Relaxed point defects in CsGe2FeO6 (I41/a)

Each is one defect in a periodic cell, named by the atoms that it adds and removes. Nearby atoms may have rearranged, and its site needn't be the most stable one. Unless it was free, the lattice is the bulk crystal's, which may come from another functional.

One O vacancy (Cs8Fe8Ge16O47), relaxed in r2SCAN+U:
79
Lattice="6.973 6.973 -7.3664 13.9459 13.9459 0 0 -13.9459 14.7328" pbc="T T T"
O 10.479 9.47 -5.736
Cs 12.195 12.076 -5.575
O 16.379 14.611 -5.489
O 15.104 12.111 -4.109
O 4.932 4.315 -3.987
Ge 5.459 4.944 -2.461
O 7.202 5.271 -2.512
Ge 14.783 12.413 -2.438
O 13.034 12.178 -2.296
O 15.12 14.006 -1.872
O 9.808 5.879 -1.806
Fe 16.197 15.525 -1.78
O 17.99 15.036 -1.582
Ge 8.453 4.909 -1.314
O 12.346 9.504 -1.332
O 15.619 11.312 -1.337
Ge 5.464 2.006 -1.19
O 5.159 3.751 -1.192
Ge 12.057 11.242 -1.168
O 7.968 5.274 0.311
O 6.087 1.606 0.374
O 15.469 9.097 0.376
O 12.422 11.535 0.493
Ge 12.107 4.285 1.092
O 10.582 4.771 1.73
Fe 4.891 1.265 1.786
Cs 8.806 2.014 1.76
Fe 9.047 5.806 1.77
Fe 16.311 8.167 1.773
Cs 15.431 12.181 1.833
O 4.501 -0.564 1.907
O 13.297 5.279 1.925
Cs 12.512 8.587 1.852
Ge 5.454 -1.955 2.327
O 7.189 -1.592 2.398
O 5.845 2.003 3.212
O 15.628 9.219 3.178
O 4.954 -2.615 3.85
O 15.038 4.942 4.027
Ge 6.188 1.538 4.832
Ge 15.36 8.854 4.848
O 7.948 1.72 4.947
O 13.617 8.547 4.931
O 5.8 -0.088 5.24
Cs 8.55 -1.577 5.332
Fe 4.639 -1.534 5.355
Cs 12.115 5.045 5.373
O 16.327 7.507 5.36
Cs 19.312 8.596 5.363
Fe 15.935 5.683 5.484
Fe 12.027 1.192 5.563
O 10.563 2.323 5.711
O 1.865 -3.794 5.964
Ge 8.917 2.591 6.135
O 5.295 -2.588 6.743
O 8.53 -4.263 6.923
O 14.795 5.362 6.95
O 13.132 1.504 7.051
O 12.191 3.8 8.428
Ge 15.387 5.009 8.538
Ge 8.811 -4.145 8.646
Ge 12.549 2.07 8.581
O 15.83 3.293 8.585
O 5.321 -4.415 8.785
O 2.818 -7.988 9.01
O 8.929 -0.626 9.026
O 11.192 1.166 9.15
Fe 4.597 -8.499 9.274
O 7.936 -5.446 9.503
O 5.698 -7.065 9.599
Ge 8.054 -1.998 9.647
O 13.751 1.77 9.843
Ge 15.496 2.056 9.803
Ge 6.214 -5.459 9.89
O 15.939 2.587 11.388
O 6.045 -4.987 11.547
O 4.583 -7.58 12.752
Cs 8.867 -5.076 12.97
O 10.428 -2.397 13.108
